Computed properties of Hf3Ti2In3 (P63/mcm)

The starting structure is a guess, made by putting other elements into another crystal's structure, and relaxing or resizing it with learned potentials.

Structure relaxed by r2SCAN in our DFT code. Relaxed separately: PBEsol (our DFT code), the machine-learned potential PET-MAD-S 1.6 and the hybrid HSE12 (our DFT code).

Computing times, on virtual CPUs of a shared AMD EPYC server
Method | k-points | One run
r2SCAN (our DFT code) | 5×5×6 | 1.7 min on 1 CPU
r2SCAN (VASP) | 5×5×6 | not given
PBEsol (our DFT code) | 5×5×6 | 70 s on 1 CPU
r2SCAN+SOC (our DFT code) | 5×5×6 | 68 s on 6 CPUs
HSE12 (our DFT code) | 5×5×6 | 49 s on 16 CPUs
HSE06 (our DFT code) | 5×5×6 | 37 s on 16 CPUs
PET-MAD-S 1.6 | n/a | under 1 s on 1 CPU
One run is the wall time to compute the 16-atom cell from scratch, at fixed geometry with those k-points, plus any analysis of its bands, orbitals and charges, which differs between methods.

HSE12 tends to make a metal's bands too wide and its moments too large, so a GGA is often nearer to measurement. HSE12 is a refit of the screened hybrid HSE06, with more exact exchange. The density of states is a broadened average over interpolated bands, and can be 20% or more from the value at the Fermi level itself.

Method | Formation energy (eV/atom) | Bulk modulus (GPa) | Density of states within 0.4 eV of E_F (states/eV per atom) | Shear modulus (GPa)
r2SCAN | −0.225 | n/a | 0.94 | n/a
PBEsol | −0.189 | 115 | 1.05 | 52
PET-MAD-S 1.6 | −0.236 | 102 | n/a | 37
HSE12 | n/a | n/a | 0.64 | n/a

At 0 K, PBEsol finds no imaginary vibration at the zone centre.

The crystal is hexagonal (P63/mcm). Its primitive cell in extended XYZ format, in Å:
16
Lattice="8.2678 0 0 -4.1339 7.1601 0 0 0 5.5892" pbc="T T T"
Ti 0 4.773 0
Ti 4.134 2.387 0
Ti 4.134 2.387 2.795
Ti 0 4.773 2.795
In 4.933 0 1.397
In 3.335 0 4.192
In 2.466 4.272 4.192
In 1.668 2.888 1.397
In -2.466 4.272 1.397
In -1.668 2.888 4.192
Hf 1.91 0 1.397
Hf 6.358 0 4.192
Hf 0.955 1.654 4.192
Hf 3.179 5.506 1.397
Hf -0.955 1.654 1.397
Hf -3.179 5.506 4.192